Relaxed structures: Pmc21 AlGaN2(100) [wurtzite (11-20)] on Cmcm InPO4(011)

2 cells of AlGaN2(100) on 1 of InPO4(011), with [010] along [100]; the film is strained by +2.7% and −1.9% in the plane and +0.1% along its normal. The learned potential PET-MAD placed the film on the substrate, for up to three pairs of terminations. DFT then relaxed up to 6 Å on each side of the interface, with the rest of the substrate held and the rest of the film rigid, and the same atoms of each slab alone.

The strained slab of Pmc21 AlGaN2(100) [wurtzite (11-20)] alone (24 Al, 24 Ga and 48 N atoms), relaxed in r2SCAN+rVV10:
96
Lattice="5.3292 0 0 0 10.4464 0 0 0 30.72" pbc="T T F"
N 1.918 2.28 6.724
N 3.64 4.891 6.724
N 1.918 7.503 6.724
N 3.64 10.115 6.723
Al 2.069 0.51 6.932
Al 3.489 3.122 6.933
Al 2.07 5.734 6.933
Al 3.489 8.345 6.932
Ga 4.557 0.395 8.246
Ga 1.002 3.006 8.247
Ga 4.557 5.618 8.246
Ga 1.002 8.229 8.247
N 4.512 2.38 8.298
N 1.047 4.991 8.298
N 4.511 7.603 8.298
N 1.047 10.214 8.298
Al 1.897 0.401 9.887
N 1.91 2.317 9.867
Al 3.661 3.013 9.887
N 3.647 4.929 9.866
Al 1.897 5.624 9.887
N 1.911 7.541 9.867
Al 3.662 8.236 9.887
N 3.647 10.153 9.867
Ga 4.542 0.409 11.438
N 4.51 2.391 11.447
Ga 1.016 3.016 11.441
N 1.046 4.998 11.445
Ga 4.542 5.632 11.438
N 4.511 7.614 11.447
Ga 1.017 8.239 11.44
N 1.046 10.222 11.445
Al 1.89 0.397 13.014
N 1.92 2.31 13.015
Al 3.663 3.019 13.014
N 3.642 4.936 13.013
Al 1.89 5.62 13.014
N 1.92 7.533 13.015
Al 3.663 8.242 13.014
N 3.642 10.159 13.013
Ga 4.54 0.411 14.587
N 4.503 2.397 14.588
Ga 1.011 3.011 14.588
N 1.043 4.992 14.587
Ga 4.54 5.634 14.587
N 4.503 7.62 14.588
Ga 1.011 8.234 14.588
N 1.043 10.216 14.587
Al 1.89 0.397 16.16
N 1.92 2.31 16.161
Al 3.663 3.019 16.161
N 3.642 4.936 16.16
Al 1.89 5.62 16.16
N 1.92 7.533 16.161
Al 3.663 8.242 16.161
N 3.642 10.159 16.16
Ga 4.54 0.411 17.733
N 4.503 2.397 17.734
Ga 1.011 3.011 17.734
N 1.043 4.992 17.733
Ga 4.54 5.634 17.733
N 4.503 7.62 17.734
Ga 1.011 8.234 17.734
N 1.043 10.216 17.733
Al 1.89 0.401 19.3
N 1.914 2.314 19.304
Al 3.658 3.017 19.302
N 3.635 4.93 19.301
Al 1.89 5.625 19.3
N 1.914 7.538 19.304
Al 3.658 8.24 19.302
N 3.635 10.153 19.301
Ga 4.545 0.408 20.853
N 4.492 2.394 20.876
Ga 1.001 3.019 20.853
N 1.055 5.004 20.876
Ga 4.545 5.631 20.853
N 4.492 7.617 20.876
Ga 1.001 8.242 20.853
N 1.055 10.227 20.876
Al 1.91 0.398 22.478
N 1.908 2.308 22.456
Al 3.638 3.009 22.479
N 3.639 4.92 22.456
Al 1.91 5.621 22.478
N 1.908 7.532 22.456
Al 3.638 8.232 22.479
N 3.639 10.144 22.456
Ga 4.712 0.536 23.81
Ga 0.835 3.147 23.808
Ga 4.712 5.759 23.81
Ga 0.835 8.37 23.808
N 4.504 2.351 23.983
N 1.042 4.962 23.982
N 4.504 7.575 23.983
N 1.042 10.185 23.982

The interface (24 Al, 24 Ga, 14 In, 48 N, 56 O and 14 P atoms), relaxed in r2SCAN+rVV10:
180
Lattice="5.3292 0 0 0 10.4464 0 0 0 50.4" pbc="T T F"
O 5.328 4.18 6.863
O 1.257 1.244 7.023
O 4.07 1.232 7.019
O 0.009 9.505 7.084
P 0.001 0.572 7.57
In 2.669 2.312 8.08
In 0.004 7.877 8.248
P 0.001 4.443 8.307
O 5.325 5.956 8.736
O 1.295 3.84 9.03
O 4.036 3.837 9.032
O 5.327 0.655 9.102
O 1.402 8.657 9.642
O 3.932 8.653 9.643
O 2.662 6.526 9.697
O 2.663 1.143 9.805
P 2.665 7.945 10.223
In 2.667 4.654 10.6
In 0.001 9.955 10.781
P 2.664 1.433 11.28
O 2.662 2.891 11.681
O 2.664 8.177 11.71
O 1.401 0.749 11.902
O 3.929 0.75 11.9
O 1.279 5.571 12.147
O 4.051 5.573 12.146
O 5.327 3.448 12.292
O 0 8.592 12.362
P 0 4.889 12.76
In 0 1.637 13.307
In 2.665 6.86 13.307
P 0 8.831 13.854
O 0 5.129 14.252
O 0 10.268 14.324
O 1.273 8.14 14.444
O 4.056 8.14 14.444
O 1.392 2.559 14.749
O 3.937 2.559 14.749
O 2.665 0.432 14.869
O 2.665 5.571 14.941
P 2.665 1.868 15.339
In 0 3.839 15.886
In 2.665 9.063 15.886
P 2.665 5.811 16.433
O 2.665 2.108 16.832
O 2.665 7.247 16.904
O 1.392 5.119 17.023
O 3.937 5.119 17.023
O 1.273 9.985 17.329
O 4.056 9.985 17.329
O 0 7.858 17.448
O 0 2.55 17.52
P 0 9.294 17.919
In 2.665 0.819 18.466
In 0 6.042 18.466
P 0 2.79 19.013
O 0.006 9.575 19.411
O 5.324 4.224 19.492
O 1.278 2.096 19.602
O 4.059 2.087 19.602
O 1.402 7.035 19.77
O 3.955 6.997 19.858
O 2.658 4.857 19.97
O 2.688 10.037 20.204
P 2.653 6.322 20.387
In 2.684 3.037 21.007
In 0.076 8.349 21.062
P 2.741 10.285 21.706
O 2.52 6.562 21.866
O 2.671 1.292 22.143
O 1.485 9.558 22.335
O 4.051 9.667 22.29
O 4.143 3.878 22.465
O 1.352 3.845 22.552
O 5 7.029 22.554
O 0.023 1.737 22.8
P 0.056 3.208 23.176
In 2.798 5.244 23.429
In 0.187 0.004 23.909
P 5.309 6.991 24.044
O 1.367 6.439 24.232
O 5.31 3.48 24.645
O 4.154 6.175 24.702
O 5.312 8.426 24.678
N 0.738 0.364 26.025
N 2.616 3.059 26.219
Ga 0.891 3.844 26.325
N 2.671 8.334 26.327
Ga 2.431 1.245 26.376
Ga 0.919 8.868 26.39
Ga 2.629 6.487 26.47
N 0.996 5.646 26.598
Al 5.203 1.111 27.715
N 3.471 0.415 27.752
N 5.232 2.986 27.768
Al 3.502 3.725 27.752
Al 3.497 8.942 27.823
N 3.616 5.619 27.879
Al -0.001 6.323 27.919
N 5.232 8.249 27.872
N 0.759 0.495 29.31
Ga 2.6 1.145 29.389
N 2.658 3.108 29.371
Ga 0.813 3.733 29.371
Ga 2.64 6.322 29.426
N 2.662 8.325 29.421
Ga 0.833 8.951 29.419
N 0.815 5.707 29.502
N 3.515 0.421 30.943
Al 5.269 1.118 30.94
N 5.251 3.021 30.955
Al 3.502 3.722 30.959
N 3.539 5.632 30.994
Al 5.271 6.346 31.003
N 5.245 8.265 30.982
Al 3.499 8.949 30.975
N 0.787 0.502 32.541
Ga 2.623 1.116 32.542
N 2.656 3.098 32.541
Ga 0.823 3.74 32.541
N 0.787 5.725 32.541
Ga 2.623 6.339 32.542
N 2.656 8.321 32.541
Ga 0.823 8.963 32.541
N 3.533 0.415 34.115
Al 5.275 1.124 34.114
N 5.254 3.042 34.114
Al 3.502 3.725 34.114
N 3.533 5.638 34.115
Al 5.275 6.348 34.114
N 5.254 8.265 34.114
Al 3.502 8.948 34.114
N 0.787 0.502 35.688
Ga 2.623 1.116 35.688
N 2.656 3.098 35.687
Ga 0.823 3.74 35.687
N 0.787 5.725 35.688
Ga 2.623 6.339 35.688
N 2.656 8.321 35.687
Ga 0.823 8.963 35.687
N 3.533 0.415 37.261
Al 5.275 1.124 37.261
N 5.254 3.042 37.26
Al 3.502 3.725 37.26
N 3.533 5.638 37.261
Al 5.275 6.348 37.261
N 5.254 8.265 37.26
Al 3.502 8.948 37.26
N 0.792 0.494 38.827
Ga 2.625 1.12 38.83
N 2.659 3.102 38.829
Ga 0.827 3.736 38.831
N 0.792 5.718 38.827
Ga 2.625 6.343 38.83
N 2.659 8.325 38.829
Ga 0.827 8.959 38.831
N 3.523 0.427 40.404
Al 5.274 1.122 40.38
N 5.259 3.039 40.405
Al 3.51 3.733 40.381
N 3.523 5.65 40.404
Al 5.274 6.346 40.38
N 5.259 8.262 40.405
Al 3.51 8.957 40.381
N 0.797 0.486 41.972
Ga 2.613 1.114 42.022
N 2.654 3.096 41.972
Ga 0.838 3.727 42.024
N 0.797 5.71 41.972
Ga 2.613 6.337 42.022
N 2.654 8.319 41.972
Ga 0.838 8.95 42.024
Al 5.102 1.227 43.327
Al 3.68 3.837 43.327
Al 5.102 6.45 43.327
Al 3.68 9.06 43.327
N 3.535 0.382 43.536
N 5.249 2.994 43.538
N 3.535 5.605 43.536
N 5.249 8.217 43.538

The strained slab of Pmc21 AlGaN2(100) [wurtzite (11-20)] alone (24 Al, 24 Ga and 48 N atoms), relaxed in r2SCAN+rVV10:
96
Lattice="5.3292 0 0 0 10.4464 0 0 0 30.72" pbc="T T F"
N 0.795 0.441 6.736
N 2.645 3.052 6.735
N 0.796 5.664 6.736
N 2.645 8.276 6.736
Ga 2.457 1.233 6.897
Ga 0.984 3.845 6.897
Ga 2.457 6.457 6.897
Ga 0.984 9.068 6.897
Al 5.255 1.099 8.236
Al 3.515 3.711 8.236
Al 5.255 6.322 8.235
Al 3.515 8.934 8.236
N 3.525 0.397 8.261
N 5.245 3.008 8.261
N 3.525 5.62 8.261
N 5.245 8.232 8.261
N 0.776 0.488 9.846
N 2.664 3.099 9.846
N 0.777 5.711 9.846
N 2.664 8.322 9.846
Ga 2.614 1.115 9.856
Ga 0.826 3.727 9.856
Ga 2.615 6.338 9.856
Ga 0.826 8.95 9.856
N 3.525 0.408 11.417
Al 5.269 1.111 11.412
N 5.246 3.024 11.417
Al 3.499 3.718 11.414
N 3.525 5.631 11.417
Al 5.269 6.334 11.412
N 5.246 8.247 11.417
Al 3.499 8.941 11.414
N 0.784 0.495 12.987
Ga 2.621 1.109 12.987
N 2.654 3.091 12.986
Ga 0.821 3.733 12.986
N 0.784 5.719 12.987
Ga 2.621 6.332 12.987
N 2.654 8.314 12.986
Ga 0.821 8.956 12.986
N 3.53 0.409 14.56
Al 5.273 1.118 14.56
N 5.252 3.035 14.559
Al 3.5 3.718 14.559
N 3.53 5.632 14.56
Al 5.273 6.341 14.56
N 5.252 8.258 14.559
Al 3.5 8.941 14.559
N 0.784 0.495 16.133
Ga 2.621 1.109 16.133
N 2.654 3.091 16.132
Ga 0.821 3.733 16.132
N 0.784 5.719 16.133
Ga 2.621 6.332 16.133
N 2.654 8.314 16.132
Ga 0.821 8.956 16.132
N 3.53 0.409 17.706
Al 5.273 1.118 17.706
N 5.252 3.035 17.705
Al 3.5 3.718 17.705
N 3.53 5.632 17.706
Al 5.273 6.341 17.706
N 5.252 8.258 17.705
Al 3.5 8.941 17.705
N 0.79 0.488 19.272
Ga 2.623 1.113 19.275
N 2.657 3.095 19.274
Ga 0.825 3.729 19.277
N 0.79 5.711 19.272
Ga 2.623 6.336 19.275
N 2.657 8.318 19.274
Ga 0.825 8.953 19.277
N 3.521 0.42 20.85
Al 5.271 1.116 20.826
N 5.257 3.032 20.85
Al 3.508 3.727 20.826
N 3.521 5.643 20.85
Al 5.271 6.339 20.826
N 5.257 8.255 20.85
Al 3.508 8.95 20.826
N 0.795 0.48 22.418
N 2.652 3.089 22.417
N 0.795 5.703 22.418
N 2.652 8.313 22.417
Ga 2.611 1.107 22.468
Ga 0.836 3.72 22.469
Ga 2.611 6.33 22.468
Ga 0.836 8.943 22.469
Al 5.099 1.221 23.772
Al 3.678 3.831 23.772
Al 5.099 6.444 23.772
Al 3.678 9.054 23.772
N 3.533 0.375 23.981
N 5.246 2.988 23.984
N 3.533 5.598 23.981
N 5.246 8.211 23.984
